Relaxed structures from a DFT study of an O vacancy near the interface of amorphous HfO2 on amorphous InGaZn4O7

They can include metastable forms and reference structures, such as a clean host or a free molecule. Learned potentials proposed many of the starting structures, and made any amorphous part.

A periodic cell (Ga11Hf40In11O156Zn44), relaxed in r2SCAN:
262
Lattice="11 0 0 0 11 0 0 0 26.5684" pbc="T T T"
O 4.399 8.596 0.051
O 10.941 7.108 0.513
O 2.978 6.428 0.589
In 1.471 2.531 0.844
O 9.718 9.496 0.824
O 6.754 8.964 0.908
Zn 0.13 10.807 1.049
Zn 7.348 7.116 1.114
O 1.915 9.996 1.153
O 6.183 5.565 1.285
Zn 5.899 1.788 1.436
Zn 2.894 8.37 1.403
O 1.283 4.492 1.456
O 5.175 10.973 1.486
In 7.986 10.49 1.597
O 10.849 1.575 1.985
Zn 4.427 5.987 1.96
Zn 3.321 0.053 2.097
Zn 10.162 7.906 2.17
O 7.791 1.443 2.262
O 2.616 1.836 2.448
O 5.34 3.278 2.488
Zn 5.53 9.131 2.542
O 8.884 4.128 2.632
Zn 6.903 4.354 2.681
Ga 9.284 2.365 2.758
O 8.418 7.261 2.759
O 4.203 7.794 2.807
Zn 1.448 5.175 3.22
O 3.438 5.409 3.57
O 0.096 6.522 3.601
O 7.041 9.955 3.567
Zn 0.97 1.833 3.71
In 3.727 3.209 3.732
O 10.265 9.184 3.861
O 3.98 10.553 3.944
In 9.031 5.707 4.103
Zn 5.774 0.249 4.363
O 1.699 3.524 4.401
O 9.95 1.874 4.482
O 2.18 8.357 4.503
Zn 8.215 8.716 4.493
O 7.077 4.873 4.586
Ga 3.583 7.016 4.596
Ga 0.397 7.959 4.737
Zn 10.145 10.939 4.71
O 5.032 2.061 4.998
O 1.27 0.292 5.068
Ga 2.74 10.02 5.14
Zn 6.382 3.356 5.479
O 5.068 7.392 5.615
O 8.28 7.184 5.654
O 10.065 4.958 5.835
Zn 1.061 4.677 5.899
Zn 9.572 3.063 6.091
Zn 6.524 6.141 6.067
O 8.888 10.343 6.072
O 2.413 6.091 6.199
O 5.999 10.842 6.354
O 0.11 7.926 6.549
Ga 1.188 1.338 6.632
O 7.782 2.393 6.707
Zn 5.377 8.973 6.672
Zn 4.677 1.317 6.754
Ga 7.692 0.478 6.905
O 0.466 2.989 6.91
O 5.38 4.509 6.874
O 3.279 9.46 6.857
In 9.491 6.551 7.311
Zn 10.211 9.547 7.349
O 2.856 1.104 7.392
Zn 3.708 5.261 7.448
Zn 1.993 7.655 7.516
O 0.094 0.288 7.695
O 7.693 5.473 7.955
O 6.367 8.306 8.269
In 6.642 3.599 8.385
O 5.226 2.008 8.507
Ga 2.662 10.437 8.451
O 7.698 0.25 8.729
Zn 0.64 3.88 8.701
O 9.427 8.376 8.744
O 10.725 5.59 8.763
O 3.474 6.874 8.799
O 2.608 4.124 8.863
O 1.467 9.062 8.852
Zn 3.313 2.335 9.195
Zn 4.641 8.336 9.303
Ga 0.23 0.915 9.432
In 6.752 6.407 9.548
Zn 5.754 0.494 9.57
O 4.196 10.219 9.588
In 7.716 9.317 9.743
O 2.034 0.749 9.831
O 10.667 2.593 9.807
O 5.335 4.894 10.069
In 10.942 8.917 10.303
Zn 8.253 1.325 10.436
O 7.368 3.092 10.434
In 3.277 5.5 10.41
O 10.107 10.874 10.407
Ga 10.274 5.898 10.49
O 6.059 7.987 10.758
O 8.413 6.106 10.918
O 4.032 2.082 11.067
O 6.885 10.96 11.092
O 0.485 7.109 11.196
Zn 5.551 3.325 11.316
O 8.904 8.854 11.496
In 3.326 10.959 11.509
Zn 8.397 4.24 11.648
Zn 10.716 2.607 11.749
O 10.393 4.545 11.774
O 1.594 9.788 12.002
O 2.26 4.607 12.082
O 3.698 6.858 12.163
Zn 2.042 7.936 12.248
Zn 9.38 10.598 12.243
O 9.066 1.573 12.356
Zn 2.685 2.686 12.353
Ga 5.187 7.929 12.371
Zn 8.317 7.367 12.54
O 4.675 9.669 12.648
Zn 6.353 10.755 12.926
O 0.988 1.818 12.956
Zn 0.61 5.429 13.062
O 5.116 3.958 13.181
O 6.454 7.037 13.425
O 3.686 0.902 13.489
O 8.17 4.093 13.609
Zn 3.494 5.169 13.559
Zn 1.013 10.802 13.696
O 6.532 1.576 13.823
Ga 8.258 2.252 13.918
Zn 6.462 5.052 13.922
O 1.393 7.095 13.888
O 10.152 9.941 13.9
O 9.403 6.746 14.049
O 7.121 9.57 14.306
O 2.9 3.216 14.421
Zn 10.757 8.105 14.391
Hf 4.768 2.247 14.61
Zn 3.995 10.261 14.607
O 10.9 4.291 14.665
Hf 1.054 2.646 14.91
O 2.115 9.649 14.982
O 4.522 8.415 15.153
O 9.308 1.552 15.283
Hf 9.227 5.208 15.367
O 3.249 5.775 15.422
Hf 6.468 7.807 15.425
Hf 8.693 10.328 15.382
O 0.958 0.82 15.578
O 7.135 5.866 15.601
Hf 2.541 7.69 15.592
O 4.712 0.735 16.038
O 5.088 3.705 16.105
O 8.101 3.744 16.303
O 0.612 7.846 16.287
O 8.21 8.442 16.306
O 7.456 0.492 16.511
O 10.209 9.886 16.566
O 1.735 3.284 16.759
Hf 1.252 10.29 16.907
Hf 3.342 4.496 17.004
O 9.689 6.015 17.162
O 5.471 6.93 17.165
Hf 8.722 2.067 17.361
Hf 6.565 4.857 17.422
O 2.803 8.821 17.388
Hf 10.008 8.016 17.523
Hf 5.81 0.425 17.66
O 2.046 0.701 18.043
O 2.876 6.161 18.12
O 10.279 0.971 18.18
O 10.203 3.44 18.163
Hf 4.18 7.768 18.439
Hf 0.961 2.278 18.462
O 4.864 4.394 18.49
O 7.546 3.348 18.636
O 0.213 9.495 18.701
O 5.034 9.886 18.657
O 7.588 6.024 18.793
O 7.691 0.766 18.889
O 8.681 8.835 18.914
O 5.091 1.628 19.085
O 2.357 3.786 19.13
Hf 9.222 4.877 19.267
O 0.452 7.039 19.342
Hf 9.466 10.677 19.6
O 5.632 7.501 19.867
Hf 1.798 5.652 20
Hf 4.199 3.298 20.092
Hf 7.663 7.751 20.262
Hf 1.098 8.756 20.336
O 2.942 7.567 20.355
Hf 4.419 10.942 20.394
O 0.849 1.935 20.462
Hf 7.325 2.126 20.535
O 2.497 10.273 20.465
O 10.984 4.669 20.56
O 9.045 6.471 20.837
O 9.168 1.281 20.857
O 8.676 3.762 20.852
O 5.896 3.54 21.091
O 3.514 4.985 21.148
O 10.969 10.378 21.066
O 6.226 0.492 21.245
O 3.489 1.599 21.169
O 8.407 9.632 21.267
Hf 10.364 2.789 21.555
Hf 4.732 7.458 21.7
O 4.731 9.528 21.82
Hf 1.722 0.635 21.873
O 10.971 8.049 22.051
O 6.751 8.072 22.133
O 1.391 5.998 22.21
Hf 10.171 5.951 22.456
O 5.752 5.956 22.589
O 7.515 2.4 22.724
Hf 6.609 10.127 22.708
O 1.679 3.227 22.84
Hf 9.9 9.911 22.838
O 10.933 1.177 22.898
Hf 6.525 4.139 23.017
O 1.78 9.726 23.009
Hf 2.887 4.681 23.087
O 10.325 4.007 23.176
O 3.53 7.316 23.316
O 8.268 5.541 23.378
Hf 1.504 7.731 23.484
O 4.589 3.548 23.608
O 8.307 10.924 23.563
O 2.379 1.003 23.821
O 8.858 8.301 23.751
Hf 7.127 7.135 24.083
O 5.737 0.574 24.159
O 10.907 6.713 24.426
O 6.059 8.91 24.449
Hf 0.573 2.432 24.5
Hf 7.72 1.538 24.676
O 10.847 9.656 24.686
Hf 4.095 1.905 24.828
O 2.398 5.692 24.776
Zn 9.196 4.151 24.895
O 9.56 2.094 25.004
O 7.267 3.658 24.98
Hf 1.905 10.414 25.107
O 5.611 6.094 25.182
O 2.125 8.367 25.304
Hf 3.912 7.125 25.432
O 2.44 2.933 25.569
Hf 9.853 8.127 25.638
O 0.017 4.083 25.721
O 3.723 0.064 25.757
O 8.179 7.05 25.885
O 0.815 0.906 26.018
Hf 5.585 10.167 26.062
O 7.312 0.344 26.283
O 5.242 2.571 26.289
Zn 5.966 4.415 26.284
Hf 1.102 5.647 26.399

A periodic cell (Ga11Hf40In11O156Zn44, charge +1, net moment 1 μB), relaxed in r2SCAN:
262
Lattice="11 0 0 0 11 0 0 0 26.5684" pbc="T T T"
O 4.417 8.608 0.117
O 10.932 7.102 0.53
O 2.966 6.458 0.654
In 1.47 2.507 0.863
O 6.8 8.958 0.881
O 9.722 9.484 0.85
Zn 7.349 7.095 1.104
Zn 0.153 10.779 1.059
O 6.183 5.543 1.308
Zn 5.903 1.79 1.431
Zn 2.885 8.368 1.439
O 1.895 9.976 1.379
O 1.284 4.473 1.486
O 5.187 10.967 1.497
In 7.995 10.509 1.573
O 10.858 1.56 2.028
Zn 4.434 5.995 1.974
Zn 3.342 0.057 2.138
Zn 10.169 7.91 2.174
O 7.8 1.439 2.298
O 2.627 1.846 2.485
Zn 5.555 9.131 2.476
O 5.38 3.248 2.561
O 8.897 4.119 2.677
Zn 6.921 4.354 2.697
Ga 9.298 2.355 2.778
O 8.425 7.248 2.773
O 4.247 7.799 2.855
Zn 1.469 5.174 3.235
O 3.452 5.422 3.614
O 0.111 6.512 3.643
O 7.05 9.948 3.562
Zn 0.985 1.835 3.727
In 3.735 3.209 3.747
O 10.263 9.176 3.897
O 3.989 10.574 3.993
In 9.041 5.705 4.122
Zn 5.789 0.222 4.378
O 1.719 3.523 4.446
Zn 8.209 8.683 4.444
O 9.958 1.875 4.516
O 7.085 4.877 4.62
Ga 3.629 7.055 4.589
O 2.194 8.353 4.559
Zn 10.139 10.936 4.721
Ga 0.404 7.957 4.764
O 5.035 2.055 5.029
O 1.272 0.295 5.095
Ga 2.743 10.031 5.165
Zn 6.37 3.359 5.482
O 8.275 7.195 5.666
O 5.054 7.386 5.702
Zn 1.048 4.685 5.927
O 10.049 4.96 5.864
Zn 9.562 3.065 6.108
Zn 6.525 6.141 6.094
O 8.894 10.392 6.106
O 2.373 6.09 6.275
O 6.011 10.844 6.378
Ga 1.184 1.347 6.648
O 0.089 7.939 6.57
O 7.769 2.42 6.738
Zn 5.368 8.984 6.743
Zn 4.676 1.302 6.768
Ga 7.689 0.502 6.94
O 0.458 2.992 6.931
O 5.351 4.503 6.879
O 3.297 9.494 6.881
In 9.466 6.572 7.326
O 2.855 1.132 7.406
Zn 10.196 9.565 7.367
Zn 3.708 5.295 7.477
Zn 1.986 7.656 7.55
O 0.108 0.292 7.715
O 7.629 5.526 7.974
O 6.348 8.343 8.348
In 6.585 3.651 8.42
O 5.234 2.017 8.505
Ga 2.664 10.457 8.467
Zn 0.639 3.886 8.722
O 10.682 5.572 8.744
O 7.702 0.271 8.755
O 3.494 6.894 8.846
O 9.403 8.389 8.753
O 1.469 9.078 8.847
O 2.603 4.142 8.887
Zn 3.318 2.354 9.21
Zn 4.631 8.357 9.441
Ga 0.238 0.925 9.45
Zn 5.748 0.54 9.621
In 6.733 6.456 9.607
O 4.198 10.251 9.596
O 2.042 0.771 9.838
O 10.67 2.598 9.816
In 7.708 9.343 9.799
O 5.343 4.891 10.034
In 10.944 8.937 10.311
Zn 8.263 1.359 10.437
O 7.369 3.124 10.419
In 3.285 5.505 10.444
O 10.105 10.877 10.397
Ga 10.268 5.912 10.477
O 8.417 6.12 10.897
O 6.044 7.992 10.856
O 4.072 2.094 11.048
O 0.523 7.108 11.098
O 6.901 10.984 11.103
Zn 5.572 3.354 11.366
O 8.926 8.861 11.507
In 3.327 10.981 11.53
Zn 8.398 4.272 11.666
O 10.399 4.552 11.742
Zn 10.754 2.628 11.771
O 1.584 9.792 11.941
O 2.272 4.593 12.078
O 3.7 6.878 12.107
Zn 2.058 7.948 12.178
Zn 9.395 10.625 12.245
O 9.071 1.603 12.315
Zn 2.743 2.67 12.397
Zn 8.283 7.386 12.562
Ga 5.163 7.938 12.557
O 4.696 9.723 12.601
Zn 6.361 10.776 12.945
O 1.013 1.825 12.963
Zn 0.553 5.446 13.075
O 5.136 4.001 13.173
O 6.523 7.027 13.44
O 3.711 0.93 13.474
O 8.163 4.11 13.599
Zn 3.487 5.126 13.592
Zn 1.039 10.852 13.681
O 6.529 1.605 13.8
O 1.372 7.12 13.793
Ga 8.257 2.274 13.888
O 9.514 6.669 13.921
O 10.189 9.974 13.881
Zn 6.455 5.085 14.006
Zn 10.723 8.124 14.332
O 7.138 9.585 14.295
O 2.943 3.205 14.409
Zn 4.064 10.251 14.616
Hf 4.795 2.223 14.689
O 10.911 4.285 14.655
O 4.483 8.201 14.761
O 2.166 9.718 14.908
Hf 1.109 2.692 14.958
O 9.29 1.533 15.221
Hf 9.247 5.249 15.369
O 3.126 5.752 15.42
Hf 2.552 7.696 15.425
Hf 8.719 10.344 15.363
Hf 6.474 7.86 15.546
O 0.957 0.859 15.584
O 7.221 5.902 15.648
O 5.117 3.776 16.049
O 4.741 0.692 16.055
O 8.433 8.365 16.135
O 0.628 7.936 16.18
O 8.168 3.758 16.279
O 7.478 0.475 16.526
O 10.225 10.003 16.609
O 1.797 3.304 16.793
Hf 1.276 10.299 16.851
O 5.789 9.118 16.997
Hf 3.373 4.59 17.082
O 5.382 6.598 17.136
O 9.758 6.033 17.176
O 2.879 8.788 17.228
Hf 8.678 2.049 17.286
Hf 6.571 4.74 17.413
Hf 10.066 8.053 17.457
Hf 5.843 0.045 17.672
O 1.96 0.692 18.065
O 10.226 3.506 18.107
O 2.929 6.197 18.241
Hf 4.349 7.928 18.227
O 10.184 1.031 18.265
O 7.263 2.966 18.425
Hf 0.914 2.297 18.493
O 4.86 4.259 18.499
O 0.283 9.432 18.664
O 7.624 5.913 18.852
O 8.719 8.728 18.89
O 7.57 0.41 18.961
O 4.912 9.725 19.125
O 5.052 1.433 19.187
O 2.322 3.781 19.191
Hf 9.53 5.076 19.211
O 0.367 6.916 19.358
Hf 9.411 10.627 19.569
Hf 1.876 5.658 20.038
Hf 4.176 3.197 20.082
Hf 7.733 7.668 20.255
Hf 1.088 8.75 20.349
Hf 7.244 2.014 20.382
O 2.916 7.592 20.434
O 0.693 1.982 20.507
O 8.66 3.685 20.47
O 2.431 10.29 20.542
Hf 4.381 10.954 20.59
O 10.984 4.672 20.694
O 9.045 1.158 20.848
O 9.082 6.467 20.908
O 5.879 3.427 21.096
O 10.93 10.351 21.052
O 3.366 1.646 21.234
O 3.552 4.968 21.169
O 8.41 9.53 21.287
O 6.209 0.487 21.407
Hf 10.11 2.75 21.555
Hf 4.641 7.445 21.717
Hf 1.616 0.679 21.857
O 6.672 7.992 21.989
O 4.69 9.474 21.985
O 10.969 8.032 22.077
O 1.43 6.012 22.268
Hf 10.247 5.901 22.47
O 5.701 5.922 22.626
O 7.768 2.506 22.656
Hf 6.65 10.024 22.701
Hf 9.902 9.893 22.834
O 10.858 1.158 22.931
O 1.718 3.289 22.962
Hf 6.534 4.094 22.958
O 1.712 9.736 23.03
Hf 2.955 4.7 23.128
O 10.295 3.959 23.188
O 3.541 7.301 23.349
O 8.257 5.512 23.355
Hf 1.496 7.74 23.511
O 4.62 3.505 23.63
O 8.301 10.91 23.553
O 2.341 1.021 23.817
O 8.784 8.305 23.773
Hf 7.11 7.069 24.088
O 5.737 0.589 24.217
Hf 0.557 2.455 24.498
O 10.91 6.71 24.452
O 6.063 8.872 24.452
Hf 7.741 1.524 24.643
O 10.818 9.617 24.705
Hf 4.075 1.897 24.849
O 2.424 5.701 24.838
Zn 9.153 4.139 24.895
O 7.21 3.619 24.951
O 9.547 2.097 25.071
Hf 1.871 10.435 25.051
O 5.592 6.106 25.232
O 2.154 8.405 25.318
Hf 3.906 7.149 25.483
O 2.414 2.916 25.613
Hf 9.821 8.098 25.64
O 10.992 4.101 25.733
O 3.693 0.035 25.76
O 8.175 6.956 25.88
Hf 5.585 10.178 26.037
O 0.804 0.881 26.051
O 7.305 0.373 26.295
Zn 5.932 4.404 26.264
O 5.162 2.594 26.353
Hf 1.093 5.63 26.42

A periodic cell (Ga11Hf40In11O156Zn44, charge +2), relaxed in r2SCAN:
262
Lattice="11 0 0 0 11 0 0 0 26.5684" pbc="T T T"
O 4.406 8.612 0.101
O 10.96 7.124 0.525
O 2.982 6.459 0.612
In 1.491 2.524 0.843
O 9.733 9.511 0.834
O 6.781 8.976 0.903
Zn 0.171 10.798 1.042
Zn 7.361 7.123 1.108
O 6.198 5.569 1.308
Zn 5.919 1.797 1.422
Zn 2.883 8.371 1.416
O 1.896 9.981 1.387
O 1.309 4.487 1.47
O 5.184 10.983 1.516
In 8 10.513 1.577
O 10.874 1.578 2.002
Zn 4.437 6.01 1.951
Zn 3.338 0.059 2.146
Zn 10.184 7.928 2.164
O 7.814 1.446 2.291
O 2.637 1.857 2.466
O 5.391 3.261 2.538
Zn 5.55 9.146 2.506
O 8.912 4.129 2.66
Zn 6.935 4.364 2.684
Ga 9.313 2.365 2.761
O 8.443 7.264 2.772
O 4.239 7.807 2.838
Zn 1.477 5.177 3.225
O 3.461 5.426 3.594
O 0.122 6.515 3.633
O 7.061 9.958 3.571
Zn 0.997 1.839 3.711
In 3.747 3.219 3.726
O 10.273 9.181 3.892
O 4.002 10.575 4
In 9.061 5.708 4.11
Zn 5.801 0.246 4.364
O 1.731 3.525 4.433
Zn 8.222 8.678 4.434
O 9.972 1.879 4.499
O 7.105 4.878 4.607
Ga 3.634 7.057 4.569
O 2.201 8.355 4.558
Zn 10.148 10.942 4.711
Ga 0.413 7.959 4.754
O 5.042 2.068 5.019
O 1.285 0.301 5.089
Ga 2.749 10.031 5.163
Zn 6.381 3.366 5.465
O 8.291 7.193 5.664
O 5.066 7.39 5.673
Zn 1.064 4.677 5.915
O 10.068 4.959 5.856
Zn 9.576 3.066 6.091
Zn 6.54 6.149 6.065
O 8.916 10.402 6.11
O 2.387 6.083 6.261
O 6.021 10.856 6.37
Ga 1.197 1.345 6.644
O 0.105 7.936 6.564
O 7.782 2.421 6.731
Zn 5.395 8.994 6.686
Zn 4.68 1.309 6.757
Ga 7.702 0.505 6.933
O 0.465 2.986 6.927
O 5.384 4.516 6.877
O 3.3 9.489 6.882
In 9.496 6.562 7.316
O 2.866 1.133 7.413
Zn 10.21 9.558 7.359
Zn 3.723 5.282 7.451
Zn 1.995 7.649 7.532
O 0.149 0.268 7.722
O 7.682 5.49 7.971
O 6.38 8.332 8.291
In 6.621 3.627 8.396
O 5.243 2.018 8.502
Ga 2.657 10.447 8.462
Zn 0.649 3.887 8.713
O 7.707 0.272 8.751
O 10.712 5.585 8.761
O 3.511 6.88 8.819
O 9.426 8.38 8.751
O 2.617 4.135 8.876
O 1.491 9.047 8.868
Zn 3.32 2.342 9.197
Zn 4.648 8.358 9.33
Ga 0.239 0.917 9.452
Zn 5.747 0.522 9.596
In 6.764 6.435 9.562
O 4.202 10.236 9.59
O 2.043 0.75 9.846
O 10.68 2.595 9.809
In 7.729 9.341 9.762
O 5.358 4.898 10.043
In 10.959 8.925 10.317
O 7.373 3.107 10.414
In 3.297 5.507 10.417
O 10.112 10.867 10.405
Zn 8.244 1.333 10.461
Ga 10.275 5.908 10.491
O 6.069 7.99 10.769
O 8.417 6.112 10.913
O 4.056 2.085 11.049
O 6.875 10.962 11.095
O 0.496 7.109 11.175
Zn 5.565 3.334 11.326
O 8.909 8.858 11.492
In 3.321 10.957 11.518
Zn 8.402 4.25 11.653
Zn 10.723 2.616 11.757
O 10.4 4.549 11.761
O 1.586 9.777 11.979
O 2.276 4.602 12.052
O 3.704 6.867 12.124
O 9.063 1.579 12.339
Zn 2.046 7.936 12.264
Zn 9.399 10.602 12.253
Zn 2.703 2.677 12.353
Ga 5.193 7.928 12.394
Zn 8.322 7.383 12.559
O 4.676 9.668 12.622
O 0.998 1.809 12.933
Zn 6.345 10.758 12.94
Zn 0.599 5.429 13.071
O 5.116 3.97 13.157
O 6.466 7.028 13.416
O 3.692 0.894 13.465
O 8.161 4.09 13.587
Zn 3.478 5.155 13.562
Zn 1.015 10.793 13.703
O 6.529 1.589 13.797
Ga 8.26 2.254 13.922
Zn 6.455 5.042 13.945
O 1.407 7.074 13.879
O 10.162 9.929 13.891
O 9.427 6.737 14.031
O 7.142 9.568 14.283
O 2.901 3.206 14.387
Zn 10.774 8.097 14.417
Hf 4.77 2.245 14.613
O 10.895 4.279 14.642
Zn 3.991 10.257 14.611
Hf 1.055 2.639 14.904
O 2.116 9.627 14.961
O 4.529 8.399 15.092
O 9.328 1.549 15.263
Hf 9.235 5.21 15.372
O 3.261 5.764 15.408
Hf 6.477 7.807 15.428
Hf 8.705 10.319 15.386
O 0.979 0.808 15.555
O 7.145 5.869 15.597
Hf 2.559 7.678 15.601
O 4.719 0.723 16.016
O 5.087 3.704 16.085
O 8.104 3.737 16.278
O 0.629 7.819 16.284
O 8.218 8.445 16.3
O 7.466 0.497 16.496
O 10.235 9.87 16.552
O 1.739 3.285 16.738
Hf 1.273 10.295 16.909
Hf 3.343 4.504 17.011
O 9.694 6.014 17.158
O 5.474 6.963 17.152
Hf 8.729 2.072 17.355
Hf 6.576 4.858 17.424
O 2.832 8.841 17.364
Hf 10.036 8.012 17.536
Hf 5.821 0.434 17.655
O 2.052 0.72 18.03
O 2.878 6.185 18.095
O 10.286 0.974 18.165
O 10.204 3.448 18.16
Hf 4.19 7.785 18.442
Hf 0.963 2.293 18.454
O 4.869 4.404 18.477
O 7.552 3.356 18.622
O 0.236 9.505 18.694
O 5.047 9.897 18.654
O 7.59 6.03 18.782
O 7.694 0.773 18.877
O 8.698 8.839 18.911
O 5.106 1.64 19.078
O 2.359 3.809 19.11
Hf 9.222 4.886 19.268
O 0.446 7.052 19.334
Hf 9.471 10.685 19.59
O 5.638 7.506 19.871
Hf 1.798 5.667 19.998
Hf 4.202 3.312 20.09
O 2.941 7.576 20.348
Hf 7.667 7.768 20.265
Hf 1.102 8.768 20.341
O 2.5 10.288 20.445
Hf 4.425 10.953 20.386
O 0.845 1.96 20.456
Hf 7.323 2.129 20.529
O 10.981 4.687 20.572
O 8.67 3.768 20.848
O 9.038 6.477 20.837
O 9.166 1.285 20.852
O 3.487 1.616 21.144
O 5.899 3.548 21.088
O 3.516 4.999 21.142
O 10.966 10.389 21.058
O 6.226 0.501 21.25
O 8.403 9.637 21.264
Hf 10.354 2.796 21.555
Hf 4.734 7.467 21.703
Hf 1.723 0.654 21.843
O 4.726 9.538 21.817
O 6.749 8.083 22.144
O 10.962 8.057 22.056
O 1.393 6.019 22.213
Hf 10.176 5.954 22.444
O 5.745 5.965 22.614
O 7.522 2.403 22.723
Hf 6.595 10.136 22.715
Hf 9.889 9.916 22.827
O 10.947 1.194 22.898
O 1.692 3.271 22.861
Hf 6.532 4.145 23.01
O 1.78 9.738 22.973
Hf 2.909 4.717 23.094
O 10.325 4.01 23.182
O 3.523 7.317 23.314
O 8.27 5.55 23.381
Hf 1.497 7.742 23.488
O 4.597 3.56 23.618
O 8.299 10.925 23.57
O 2.417 1.027 23.779
O 8.85 8.316 23.766
Hf 7.126 7.141 24.09
O 5.727 0.583 24.179
O 10.915 6.724 24.439
Hf 0.574 2.469 24.495
O 6.026 8.911 24.464
Hf 7.732 1.55 24.67
O 10.861 9.654 24.669
Hf 4.1 1.923 24.836
O 2.409 5.718 24.799
Zn 9.19 4.172 24.897
O 9.566 2.105 25.011
O 7.261 3.663 24.98
Hf 1.904 10.448 25.015
O 5.611 6.122 25.213
O 2.158 8.424 25.292
Hf 3.917 7.165 25.439
O 2.431 2.942 25.572
Hf 9.86 8.132 25.633
O 0.01 4.101 25.736
O 3.699 0.073 25.775
O 8.193 7.045 25.892
O 0.836 0.899 26.017
Hf 5.57 10.185 26.064
O 7.287 0.385 26.302
O 5.217 2.605 26.32
Zn 5.961 4.437 26.276
Hf 1.108 5.649 26.411
